Relaxed structures from a DFT study of CCH2CHC adsorbed on Ru(0001) precovered with 2.0 CN per nm²

They can include metastable forms and reference structures, such as a clean host or a free molecule. Learned potentials proposed many of the starting structures, and made any amorphous part.

A slab (C6H3N2Ru64), relaxed in rev-vdW-DF2 with the first 32 atoms held:
75
Lattice="10.8425 0 0 -5.4212 9.3898 0 0 0 22.5" pbc="T T F"
Ru 0 1.565 6
Ru 2.711 1.565 6
Ru 5.421 1.565 6
Ru 8.132 1.565 6
Ru -1.355 3.912 6
Ru 1.355 3.912 6
Ru 4.066 3.912 6
Ru 6.777 3.912 6
Ru -2.711 6.26 6
Ru 0 6.26 6
Ru 2.711 6.26 6
Ru 5.421 6.26 6
Ru -4.066 8.607 6
Ru -1.355 8.607 6
Ru 1.355 8.607 6
Ru 4.066 8.607 6
Ru 1.355 0.783 8.138
Ru 4.066 0.783 8.138
Ru 6.777 0.783 8.138
Ru 9.487 0.783 8.138
Ru 0 3.13 8.138
Ru 2.711 3.13 8.138
Ru 5.421 3.13 8.138
Ru 8.132 3.13 8.138
Ru -1.355 5.477 8.138
Ru 1.355 5.477 8.138
Ru 4.066 5.477 8.138
Ru 6.777 5.477 8.138
Ru -2.711 7.825 8.138
Ru 0 7.825 8.138
Ru 2.711 7.825 8.138
Ru 5.421 7.825 8.138
Ru 6.779 3.877 10.242
Ru 0.004 6.262 10.25
Ru 0.012 1.553 10.289
Ru 2.722 1.56 10.269
Ru 5.416 1.567 10.269
Ru 8.133 1.567 10.266
Ru -1.368 3.911 10.258
Ru 1.367 3.917 10.262
Ru 4.064 3.912 10.265
Ru -2.709 6.248 10.267
Ru 2.728 6.254 10.262
Ru 5.419 6.255 10.297
Ru -4.071 8.609 10.267
Ru -1.342 8.613 10.268
Ru 1.362 8.614 10.266
Ru 4.067 8.594 10.271
Ru 1.402 0.834 12.333
Ru 4.082 0.796 12.33
Ru 0.028 3.131 12.312
Ru 2.713 3.116 12.316
Ru 5.382 3.147 12.321
Ru 4.031 5.416 12.333
Ru -2.741 7.881 12.337
Ru 6.705 0.77 12.413
Ru 9.514 0.839 12.402
Ru 8.114 3.182 12.396
Ru -1.35 5.418 12.357
Ru 6.773 5.431 12.373
Ru 1.389 5.462 12.368
Ru 2.677 7.785 12.372
Ru 0.016 7.885 12.393
Ru 5.467 7.832 12.495
C 3.987 8.548 13.623
C 8.008 1.626 13.671
C 0.006 6.492 13.79
C 6.861 6.71 13.862
N -0.02 5.332 14.233
N -3.921 7.86 14.311
C 9.011 1.206 14.571
C 3.756 9.131 14.989
H 9.609 1.96 15.098
H 2.88 8.707 15.509
H 4.644 9.009 15.63

A slab (C6H3N2Ru64), relaxed in rev-vdW-DF2 with the first 32 atoms held:
75
Lattice="10.8425 0 0 -5.4212 9.3898 0 0 0 22.5" pbc="T T F"
Ru 0 1.565 6
Ru 2.711 1.565 6
Ru 5.421 1.565 6
Ru 8.132 1.565 6
Ru -1.355 3.912 6
Ru 1.355 3.912 6
Ru 4.066 3.912 6
Ru 6.777 3.912 6
Ru -2.711 6.26 6
Ru 0 6.26 6
Ru 2.711 6.26 6
Ru 5.421 6.26 6
Ru -4.066 8.607 6
Ru -1.355 8.607 6
Ru 1.355 8.607 6
Ru 4.066 8.607 6
Ru 1.355 0.783 8.138
Ru 4.066 0.783 8.138
Ru 6.777 0.783 8.138
Ru 9.487 0.783 8.138
Ru 0 3.13 8.138
Ru 2.711 3.13 8.138
Ru 5.421 3.13 8.138
Ru 8.132 3.13 8.138
Ru -1.355 5.477 8.138
Ru 1.355 5.477 8.138
Ru 4.066 5.477 8.138
Ru 6.777 5.477 8.138
Ru -2.711 7.825 8.138
Ru 0 7.825 8.138
Ru 2.711 7.825 8.138
Ru 5.421 7.825 8.138
Ru -1.346 3.917 10.244
Ru 5.42 6.262 10.248
Ru 0.016 1.562 10.264
Ru 2.712 1.566 10.267
Ru 5.417 1.57 10.271
Ru 8.136 1.557 10.268
Ru 1.349 3.909 10.272
Ru 4.069 3.898 10.277
Ru 6.771 3.909 10.263
Ru -2.703 6.263 10.267
Ru 0.012 6.252 10.269
Ru 2.713 6.258 10.283
Ru -4.056 8.609 10.267
Ru -1.34 8.612 10.276
Ru 1.367 8.59 10.261
Ru 4.069 8.611 10.27
Ru 1.378 0.767 12.332
Ru 9.525 0.773 12.322
Ru 2.665 3.13 12.323
Ru 8.159 3.108 12.33
Ru 1.388 5.444 12.325
Ru 6.761 5.445 12.341
Ru -2.661 7.855 12.329
Ru 3.994 0.751 12.418
Ru 6.814 0.808 12.392
Ru 0.015 3.094 12.369
Ru 5.42 3.144 12.402
Ru 4.04 5.44 12.376
Ru -1.359 5.523 12.385
Ru -0.071 7.764 12.392
Ru 2.744 7.798 12.408
Ru 5.414 7.872 12.392
C 1.328 8.49 13.608
C 5.322 1.572 13.669
C -1.343 4.15 13.804
C 5.426 6.502 13.801
N -1.402 2.993 14.245
N 5.455 5.35 14.259
C 6.324 1.144 14.562
C 1.059 9.068 14.976
H 6.951 1.887 15.07
H 0.167 8.639 15.464
H 1.923 8.944 15.649

A slab (C6H3N2Ru64), relaxed in rev-vdW-DF2 with the first 32 atoms held:
75
Lattice="10.8425 0 0 -5.4212 9.3898 0 0 0 22.5" pbc="T T F"
Ru 0 1.565 6
Ru 2.711 1.565 6
Ru 5.421 1.565 6
Ru 8.132 1.565 6
Ru -1.355 3.912 6
Ru 1.355 3.912 6
Ru 4.066 3.912 6
Ru 6.777 3.912 6
Ru -2.711 6.26 6
Ru 0 6.26 6
Ru 2.711 6.26 6
Ru 5.421 6.26 6
Ru -4.066 8.607 6
Ru -1.355 8.607 6
Ru 1.355 8.607 6
Ru 4.066 8.607 6
Ru 1.355 0.783 8.138
Ru 4.066 0.783 8.138
Ru 6.777 0.783 8.138
Ru 9.487 0.783 8.138
Ru 0 3.13 8.138
Ru 2.711 3.13 8.138
Ru 5.421 3.13 8.138
Ru 8.132 3.13 8.138
Ru -1.355 5.477 8.138
Ru 1.355 5.477 8.138
Ru 4.066 5.477 8.138
Ru 6.777 5.477 8.138
Ru -2.711 7.825 8.138
Ru 0 7.825 8.138
Ru 2.711 7.825 8.138
Ru 5.421 7.825 8.138
Ru -1.35 3.906 10.245
Ru 1.364 8.613 10.25
Ru 4.085 8.623 10.248
Ru 5.439 1.55 10.291
Ru 0.02 1.573 10.265
Ru 2.709 1.565 10.272
Ru 8.12 1.556 10.274
Ru 1.363 3.909 10.277
Ru 4.061 3.92 10.294
Ru 6.777 3.9 10.259
Ru 2.724 6.247 10.259
Ru -2.701 6.263 10.264
Ru 0.01 6.252 10.274
Ru 5.416 6.264 10.266
Ru -4.053 8.614 10.256
Ru -1.349 8.616 10.267
Ru 1.37 0.768 12.323
Ru 4.03 0.802 12.328
Ru 9.517 0.778 12.319
Ru 2.692 3.084 12.332
Ru 5.437 3.08 12.328
Ru 6.77 5.451 12.332
Ru -2.675 7.848 12.318
Ru 0.026 3.095 12.367
Ru 8.094 3.06 12.358
Ru -1.369 5.501 12.374
Ru 1.332 5.471 12.392
Ru -0.107 7.78 12.36
Ru 2.75 7.846 12.376
Ru 5.44 7.898 12.384
Ru 6.757 0.768 12.457
Ru 4.09 5.414 12.534
C 1.3 8.488 13.619
C 2.701 6.3 13.669
C -1.377 4.115 13.783
C 5.596 6.56 13.812
N -1.376 2.958 14.232
N 5.588 5.4 14.267
C 1.746 6.337 14.677
C 1.173 7.73 14.935
H 0.135 7.697 15.311
H 1.62 5.548 15.426
H 1.779 8.226 15.721

A slab (C6H3N2Ru64), relaxed in rev-vdW-DF2 with the first 32 atoms held:
75
Lattice="10.8425 0 0 -5.4212 9.3898 0 0 0 22.5" pbc="T T F"
Ru 0 1.565 6
Ru 2.711 1.565 6
Ru 5.421 1.565 6
Ru 8.132 1.565 6
Ru -1.355 3.912 6
Ru 1.355 3.912 6
Ru 4.066 3.912 6
Ru 6.777 3.912 6
Ru -2.711 6.26 6
Ru 0 6.26 6
Ru 2.711 6.26 6
Ru 5.421 6.26 6
Ru -4.066 8.607 6
Ru -1.355 8.607 6
Ru 1.355 8.607 6
Ru 4.066 8.607 6
Ru 1.355 0.783 8.138
Ru 4.066 0.783 8.138
Ru 6.777 0.783 8.138
Ru 9.487 0.783 8.138
Ru 0 3.13 8.138
Ru 2.711 3.13 8.138
Ru 5.421 3.13 8.138
Ru 8.132 3.13 8.138
Ru -1.355 5.477 8.138
Ru 1.355 5.477 8.138
Ru 4.066 5.477 8.138
Ru 6.777 5.477 8.138
Ru -2.711 7.825 8.138
Ru 0 7.825 8.138
Ru 2.711 7.825 8.138
Ru 5.421 7.825 8.138
Ru -1.346 3.921 10.249
Ru 1.376 3.926 10.244
Ru 0.012 1.553 10.254
Ru 2.707 1.563 10.275
Ru 5.429 1.566 10.276
Ru 8.144 1.557 10.275
Ru 4.076 3.913 10.266
Ru 6.78 3.921 10.26
Ru -2.692 6.247 10.285
Ru -0.01 6.25 10.278
Ru 2.724 6.263 10.272
Ru 5.421 6.261 10.252
Ru -4.061 8.61 10.271
Ru -1.352 8.598 10.274
Ru 1.352 8.605 10.253
Ru 4.069 8.61 10.28
Ru 4.02 0.788 12.324
Ru 2.721 3.134 12.318
Ru 5.426 3.103 12.325
Ru 1.38 5.46 12.32
Ru -2.672 7.828 12.33
Ru 2.695 7.81 12.346
Ru 1.4 0.736 12.424
Ru 6.767 0.82 12.391
Ru 9.478 0.788 12.395
Ru 8.039 3.08 12.355
Ru 0.063 3.152 12.376
Ru 4.046 5.425 12.356
Ru 6.763 5.461 12.36
Ru -0.047 7.755 12.38
Ru 5.415 7.84 12.373
Ru -1.374 5.449 12.452
C -1.393 3.764 13.621
C 0.111 1.602 13.671
C 5.396 6.488 13.805
C 1.32 8.819 13.793
N 1.361 7.662 14.238
N 5.396 5.335 14.258
C -0.9 1.599 14.633
C -1.497 2.981 14.923
H 8.31 2.921 15.304
H 9.808 0.794 15.364
H -0.896 3.474 15.714

A slab (C6H3N2Ru64), relaxed in rev-vdW-DF2 with the first 32 atoms held:
75
Lattice="10.8425 0 0 -5.4212 9.3898 0 0 0 22.5" pbc="T T F"
Ru 0 1.565 6
Ru 2.711 1.565 6
Ru 5.421 1.565 6
Ru 8.132 1.565 6
Ru -1.355 3.912 6
Ru 1.355 3.912 6
Ru 4.066 3.912 6
Ru 6.777 3.912 6
Ru -2.711 6.26 6
Ru 0 6.26 6
Ru 2.711 6.26 6
Ru 5.421 6.26 6
Ru -4.066 8.607 6
Ru -1.355 8.607 6
Ru 1.355 8.607 6
Ru 4.066 8.607 6
Ru 1.355 0.783 8.138
Ru 4.066 0.783 8.138
Ru 6.777 0.783 8.138
Ru 9.487 0.783 8.138
Ru 0 3.13 8.138
Ru 2.711 3.13 8.138
Ru 5.421 3.13 8.138
Ru 8.132 3.13 8.138
Ru -1.355 5.477 8.138
Ru 1.355 5.477 8.138
Ru 4.066 5.477 8.138
Ru 6.777 5.477 8.138
Ru -2.711 7.825 8.138
Ru 0 7.825 8.138
Ru 2.711 7.825 8.138
Ru 5.421 7.825 8.138
Ru 0.006 1.557 10.254
Ru 2.713 1.56 10.262
Ru 5.418 1.564 10.264
Ru 8.138 1.558 10.284
Ru -1.344 3.923 10.271
Ru 1.349 3.912 10.268
Ru 4.07 3.897 10.284
Ru 6.763 3.912 10.274
Ru -2.699 6.264 10.25
Ru 0.015 6.256 10.259
Ru 2.713 6.262 10.284
Ru 5.419 6.254 10.269
Ru -4.057 8.602 10.27
Ru -1.35 8.616 10.261
Ru 1.364 8.594 10.257
Ru 4.059 8.602 10.266
Ru 0.024 3.147 12.348
Ru 8.138 3.144 12.312
Ru 2.698 3.162 12.322
Ru 1.355 5.456 12.321
Ru 4.073 5.48 12.334
Ru 5.381 7.798 12.32
Ru 1.403 0.78 12.361
Ru 4.014 0.76 12.408
Ru 6.819 0.817 12.395
Ru 9.495 0.772 12.382
Ru 5.401 3.185 12.417
Ru 6.736 5.431 12.365
Ru -1.309 5.46 12.363
Ru -0.027 7.783 12.371
Ru 2.77 7.798 12.425
Ru -2.69 7.876 12.4
C 1.342 8.498 13.617
C 5.317 1.596 13.667
C -0.173 1.464 13.809
C -2.714 6.459 13.776
N 0.827 2.052 14.246
N -2.714 5.292 14.208
C 6.325 1.167 14.56
C 1.072 9.093 14.977
H 6.926 1.916 15.087
H 0.185 8.663 15.474
H 1.939 8.981 15.648
